Relaxed structures from a DFT study of BCl3 adsorbed on bare Pt(111)

They can include metastable forms and reference structures, such as a clean host or a free molecule. Learned potentials proposed many of the starting structures, and made any amorphous part.

A slab (BCl3Pt64), relaxed in rev-vdW-DF2 with the first 32 atoms held:
68
Lattice="11.1835 0 0 -5.5917 9.6852 0 0 0 28.2044" pbc="T T F"
Pt 0 1.615 5.037
Pt 2.796 1.615 5.037
Pt 5.591 1.615 5.037
Pt 8.388 1.615 5.037
Pt -1.398 4.035 5.037
Pt 1.398 4.035 5.037
Pt 4.193 4.035 5.037
Pt 6.99 4.035 5.037
Pt -2.796 6.457 5.037
Pt 0 6.457 5.037
Pt 2.796 6.457 5.037
Pt 5.592 6.457 5.037
Pt -4.193 8.878 5.037
Pt -1.398 8.878 5.037
Pt 1.398 8.878 5.037
Pt 4.193 8.878 5.037
Pt 1.398 0.807 7.319
Pt 4.193 0.807 7.319
Pt 6.99 0.807 7.319
Pt 9.786 0.807 7.319
Pt 0 3.228 7.319
Pt 2.796 3.228 7.319
Pt 5.592 3.228 7.319
Pt 8.388 3.228 7.319
Pt -1.398 5.65 7.319
Pt 1.398 5.65 7.319
Pt 4.193 5.65 7.319
Pt 6.99 5.65 7.319
Pt -2.796 8.07 7.319
Pt 0 8.07 7.319
Pt 2.796 8.07 7.319
Pt 5.592 8.07 7.319
Pt 2.796 -0.001 9.616
Pt 5.571 0.008 9.576
Pt 8.371 0.005 9.564
Pt 11.17 0.007 9.566
Pt 1.375 2.437 9.571
Pt 4.168 2.436 9.575
Pt 6.977 2.428 9.561
Pt 9.772 2.432 9.564
Pt -0.021 4.876 9.599
Pt 2.769 4.857 9.577
Pt 5.566 4.857 9.574
Pt 8.369 4.856 9.576
Pt -4.193 7.263 9.616
Pt -1.416 7.274 9.614
Pt 1.358 7.265 9.599
Pt 4.169 7.276 9.572
Pt 5.554 1.671 11.849
Pt -1.431 4.024 11.842
Pt 6.921 4.038 11.849
Pt 1.391 8.911 11.842
Pt -0.046 1.641 11.875
Pt 8.346 1.637 11.868
Pt 2.732 1.675 11.878
Pt 1.343 4.074 11.88
Pt 4.13 4.072 11.878
Pt -2.901 6.462 11.922
Pt 2.735 6.484 11.88
Pt 5.506 6.48 11.878
Pt -4.281 8.927 11.879
Pt 4.147 8.904 11.875
Pt -1.456 8.965 11.922
Pt -0.07 6.497 12.035
B -0.606 6.806 14.041
Cl -2.371 6.082 14.309
Cl -0.862 8.696 14.31
Cl 0.579 6.122 15.196

A slab (BCl3Pt64), relaxed in vdW-DF2 with the first 32 atoms held:
68
Lattice="11.6431 0 0 -5.8215 10.0832 0 0 0 29.3636" pbc="T T F"
Pt 0 1.681 5.243
Pt 2.911 1.681 5.243
Pt 5.821 1.681 5.243
Pt 8.732 1.681 5.243
Pt -1.456 4.201 5.243
Pt 1.456 4.201 5.243
Pt 4.366 4.201 5.243
Pt 7.277 4.201 5.243
Pt -2.911 6.722 5.243
Pt 0 6.722 5.243
Pt 2.911 6.722 5.243
Pt 5.821 6.722 5.243
Pt -4.366 9.243 5.243
Pt -1.456 9.243 5.243
Pt 1.456 9.243 5.243
Pt 4.366 9.243 5.243
Pt 1.456 0.84 7.62
Pt 4.366 0.84 7.62
Pt 7.277 0.84 7.62
Pt 10.188 0.84 7.62
Pt 0 3.361 7.62
Pt 2.911 3.361 7.62
Pt 5.821 3.361 7.62
Pt 8.732 3.361 7.62
Pt -1.456 5.882 7.62
Pt 1.456 5.882 7.62
Pt 4.366 5.882 7.62
Pt 7.277 5.882 7.62
Pt -2.911 8.402 7.62
Pt 0 8.402 7.62
Pt 2.911 8.402 7.62
Pt 5.821 8.402 7.62
Pt 7.243 2.54 9.949
Pt 2.897 0.005 10.02
Pt 5.776 0.02 9.968
Pt 8.693 0.014 9.951
Pt 11.613 0.016 9.953
Pt 4.313 2.55 9.965
Pt 10.155 2.547 9.951
Pt 1.407 2.553 9.961
Pt -0.047 5.103 10
Pt 2.856 5.072 9.969
Pt 5.769 5.073 9.964
Pt 8.692 5.07 9.968
Pt -1.49 7.582 10.021
Pt 1.379 7.572 10
Pt 4.315 7.588 9.962
Pt 7.265 7.57 10.02
Pt 5.722 1.784 12.338
Pt -1.543 4.209 12.324
Pt 7.137 4.234 12.338
Pt 1.404 9.314 12.324
Pt -0.108 1.741 12.375
Pt 8.629 1.739 12.364
Pt 2.773 1.798 12.381
Pt 1.329 4.285 12.384
Pt 4.227 4.281 12.378
Pt -3.119 6.772 12.415
Pt 2.775 6.788 12.384
Pt 5.649 6.78 12.381
Pt -4.537 9.34 12.385
Pt 4.259 9.306 12.375
Pt -1.603 9.397 12.415
Pt -0.152 6.809 12.62
B -0.695 7.122 14.672
Cl -2.462 6.367 14.949
Cl -0.924 9.03 14.95
Cl 0.531 6.415 15.8
